Relaxed crystal structures

GaZrTe3 (R-3), relaxed in r2SCAN+rVV10:
{"group": "R-3", "cell": {"a": 7.196, "c": 20.664}, "sites": [["Zr", "6c", 0, 0, 0.334], ["Ga", "6c", 0, 0, 0.0579], ["Te", "18f", -0.0009, 0.3568, 0.0873]]}

ScGaTe3 (R3m), relaxed in r2SCAN+rVV10:
{"group": "R3m", "cell": {"a": 4.169, "c": 31.06}, "sites": [["Sc", "3a", 0, 0, 0.3808], ["Ga", "3a", 0, 0, 0.8518], ["Te", "3a", 0, 0, -0.0022], ["Te", "3a", 0, 0, 0.7694], ["Te", "3a", 0, 0, 0.2231]]}

InGaTe2 (P-3m1), relaxed in r2SCAN+rVV10:
{"group": "P-3m1", "cell": {"a": 4.185, "c": 17.518}, "sites": [["Ga", "2d", "1/3", "2/3", 0.1698], ["In", "2d", "1/3", "2/3", 0.3187], ["Te", "2d", "2/3", "1/3", 0.1001], ["Te", "2d", "2/3", "1/3", 0.4015]]}

Ga3AlTe4 (P3m1), relaxed in r2SCAN+rVV10:
{"group": "P3m1", "cell": {"a": 4.072, "c": 17.108}, "sites": [["Ga", "1b", "1/3", "2/3", 0.1775], ["Ga", "1b", "1/3", "2/3", 0.3194], ["Ga", "1c", "2/3", "1/3", 0.6753], ["Al", "1c", "2/3", "1/3", 0.8201], ["Te", "1c", "2/3", "1/3", 0.1036], ["Te", "1c", "2/3", "1/3", 0.393], ["Te", "1b", "1/3", "2/3", 0.6008], ["Te", "1b", "1/3", "2/3", 0.8939]]}
